Relaxed crystal structures

K2Sn2O3 (R-3m), relaxed in r2SCAN:
{"group": "R-3m", "cell": {"a": 6.015, "c": 14.259}, "sites": [["K", "3a", 0, 0, 0], ["K", "3b", 0, 0, 0.5], ["Sn", "6c", 0, 0, 0.2584], ["O", "9e", 0.5, 0, 0]]}

W2O3N2 (Pmmn), relaxed in r2SCAN:
{"group": "Pmmn", "origin": 2, "cell": {"a": 12.353, "b": 3.765, "c": 4.026}, "sites": [["W", "4f", 0.099, 0.25, 0.9152], ["O", "4f", 0.1052, 0.25, 0.4842], ["N", "4f", -0.0672, 0.25, 0], ["O", "2a", 0.25, 0.25, -0.0057]]}

W2O3N2 (P2/c), relaxed in r2SCAN:
{"group": "P2/c", "cell": {"a": 3.829, "b": 3.989, "c": 12.742, "beta": 106.21}, "sites": [["W", "4g", 0.186, 0.0786, 0.4021], ["O", "2e", 0, 0.0045, 0.25], ["O", "4g", 0.1609, 0.4848, 0.8962], ["N", "4g", 0.3125, 0.0009, 0.5689]]}

Na2Pd2O3 (Imm2), relaxed in r2SCAN:
{"group": "Imm2", "cell": {"a": 2.993, "b": 14.424, "c": 4.75}, "sites": [["Pd", "4d", 0.5, 0.0963, 0], ["O", "2a", 0, 0, 0.1146], ["O", "4d", 0, 0.186, -0.0575], ["Na", "4d", 0.5, 0.3093, -0.0423]]}

Li2Pd2O3 (Immm), relaxed in r2SCAN:
{"group": "Immm", "cell": {"a": 6.721, "b": 15.242, "c": 2.993}, "sites": [["Pd", "2a", 0, 0, 0], ["Pd", "2d", 0.5, 0, 0.5], ["Pd", "4h", 0, 0.2234, 0.5], ["O", "4e", 0.2995, 0, 0], ["O", "4g", 0, 0.1341, 0], ["O", "4g", 0, 0.3173, 0], ["Li", "8n", 0.2974, 0.1313, 0]]}

Pd2O3F2 (C2/m), relaxed in r2SCAN:
{"group": "C2/m", "cell": {"a": 16.955, "b": 3.07, "c": 6.349, "beta": 107.98}, "sites": [["Pd", "2a", 0, 0, 0], ["Pd", "2d", 0, 0.5, 0.5], ["Pd", "4i", 0.1936, 0.5, 0.1026], ["O", "4i", -0.022, 0, 0.2898], ["O", "4i", 0.0772, 0.5, 0.105], ["O", "4i", 0.1862, 0, -0.1026], ["F", "4i", 0.2083, 0, 0.3144], ["F", "4i", 0.1173, 0.5, 0.5508]]}

Pt2O3F2 (C2/m), relaxed in r2SCAN:
{"group": "C2/m", "cell": {"a": 17.068, "b": 3.132, "c": 6.369, "beta": 107.95}, "sites": [["Pt", "2a", 0, 0, 0], ["Pt", "2d", 0, 0.5, 0.5], ["Pt", "4i", 0.1925, 0.5, 0.1022], ["O", "4i", -0.0212, 0, 0.2924], ["O", "4i", 0.076, 0.5, 0.1031], ["O", "4i", 0.1877, 0, -0.0983], ["F", "4i", 0.204, 0, 0.312], ["F", "4i", 0.1181, 0.5, 0.5522]]}

Sn2O3F2 (C2/m), relaxed in r2SCAN:
{"group": "C2/m", "cell": {"a": 17.973, "b": 3.257, "c": 6.581, "beta": 100.7}, "sites": [["Sn", "2a", 0, 0, 0], ["Sn", "2d", 0, 0.5, 0.5], ["Sn", "4i", 0.1869, 0.5, 0.0863], ["O", "4i", -0.0068, 0, 0.2976], ["O", "4i", 0.0751, 0.5, 0.0485], ["O", "4i", 0.1968, 0, -0.1012], ["F", "4i", 0.1948, 0, 0.2891], ["F", "4i", 0.1093, 0.5, 0.5278]]}

Pt2O3F2 (C2/m), relaxed in r2SCAN:
{"group": "C2/m", "cell": {"a": 17.589, "b": 3.141, "c": 6.336, "beta": 97.04}, "sites": [["Pt", "2a", 0, 0, 0], ["Pt", "2d", 0, 0.5, 0.5], ["Pt", "4i", 0.1821, 0.5, 0.0692], ["O", "4i", 0.0194, 0, 0.3171], ["O", "4i", 0.07, 0.5, -0.0188], ["O", "4i", 0.2006, 0, -0.1163], ["F", "4i", 0.1724, 0, 0.2661], ["F", "4i", 0.1102, 0.5, 0.5755]]}

Pt2O3F2 (C2/c), relaxed in r2SCAN:
{"group": "C2/c", "cell": {"a": 12.262, "b": 4.722, "c": 5.455, "beta": 101.77}, "sites": [["Pt", "8f", 0.1421, 0.238, 0.2893], ["O", "4e", 0, 0.0471, 0.25], ["F", "8f", 0.4092, 0.0878, 0.0547], ["O", "8f", 0.3051, 0.3951, 0.3633]]}

Na2Zn2O3 (C2/m), relaxed in r2SCAN:
{"group": "C2/m", "cell": {"a": 11.85, "b": 3.261, "c": 5.59, "beta": 123.4}, "sites": [["Zn", "4i", 0.1671, 0, 0.0305], ["O", "2a", 0, 0, 0], ["O", "4i", 0.28, 0.5, 0.2522], ["Na", "4i", 0.1072, 0.5, 0.3714]]}
